Relaxed crystal structures

NiOsF6 (R-3), relaxed in r2SCAN+U:
{"group": "R-3", "cell": {"a": 4.963, "c": 13.821}, "sites": [["Ni", "3a", 0, 0, 0], ["Os", "3b", 0, 0, 0.5], ["F", "18f", 0.0073, 0.3583, 0.2496]]}

NiF3 (R-3), relaxed in r2SCAN+U:
{"group": "R-3", "cell": {"a": 4.778, "c": 13}, "sites": [["Ni", "3a", 0, 0, 0], ["Ni", "3b", 0, 0, 0.5], ["F", "18f", 0.0212, 0.3687, 0.2462]]}

NiCoF6 (R-3), relaxed in r2SCAN+U:
{"group": "R-3", "cell": {"a": 4.841, "c": 12.942}, "sites": [["Ni", "3a", 0, 0, 0], ["Co", "3b", 0, 0, 0.5], ["F", "18f", 0.0209, 0.3729, 0.2463]]}

NiF3 (C2/c), relaxed in r2SCAN+U:
{"group": "C2/c", "cell": {"a": 8.12, "b": 4.872, "c": 6.957, "beta": 141.65}, "sites": [["Ni", "4a", 0, 0, 0], ["F", "4e", 0, 0.1358, 0.25], ["F", "8f", 0.1899, 0.6707, 0.26]]}

RbNi2F6 (Fd-3m), relaxed in r2SCAN+U:
{"group": "Fd-3m", "origin": 2, "cell": {"a": 10.067}, "sites": [["Rb", "8a", 0.125, 0.125, 0.125], ["Ni", "16d", 0.5, 0.5, 0.5], ["F", "48f", 0.4288, 0.125, 0.125]]}

NiF3 (I41/a), relaxed in r2SCAN+U:
{"group": "I4_1/a", "origin": 2, "cell": {"a": 6.926, "c": 9.999}, "sites": [["Ni", "8c", 0, 0, 0], ["F", "8e", 0, 0.25, 0.933], ["F", "16f", 0.1921, 0.0554, 0.1134]]}

NiF3 (C2/m), relaxed in r2SCAN+U:
{"group": "C2/m", "cell": {"a": 12.351, "b": 6.919, "c": 7.014, "beta": 126.37}, "sites": [["Ni", "2a", 0, 0, 0], ["Ni", "2c", 0, 0, 0.5], ["Ni", "4e", 0.25, 0.25, 0], ["F", "4i", 0.3168, 0, 0.0552], ["F", "4i", 0.067, 0, 0.3063], ["F", "8j", 0.1182, 0.1846, 0.0628], ["F", "8j", 0.1311, 0.2031, 0.6906]]}

CuNiF6 (P-1), relaxed in r2SCAN+U:
{"group": "P-1", "cell": {"a": 5.075, "b": 5.185, "c": 5.154, "alpha": 55.49, "beta": 56.26, "gamma": 55.08}, "sites": [["Cu", "1a", 0, 0, 0], ["Ni", "1h", 0.5, 0.5, 0.5], ["F", "2i", 0.2468, 0.6168, 0.8848], ["F", "2i", 0.8809, 0.2581, 0.6048], ["F", "2i", 0.6106, 0.8891, 0.2519]]}

NiF3 (P212121), relaxed in r2SCAN+U:
{"group": "P2_12_12_1", "cell": {"a": 4.601, "b": 8.108, "c": 4.38}, "sites": [["Ni", "4a", 0.2486, 0.3331, 0.257], ["F", "4a", 0.4129, 0.5079, 0.5224], ["F", "4a", 0.0644, 0.1658, 0.9875], ["F", "4a", 0.4171, 0.1714, 0.4948]]}

NiF3 (P21/c), relaxed in r2SCAN+U:
{"group": "P2_1/n", "cell": {"a": 4.876, "b": 5.075, "c": 7.115, "beta": 88.5}, "sites": [["Ni", "2a", 0, 0, 0], ["Ni", "2d", 0, 0, 0.5], ["F", "4e", 0.1192, 0.9679, 0.2586], ["F", "4e", 0.6826, 0.8122, 0.0608], ["F", "4e", 0.8261, 0.3014, 0.0587]]}
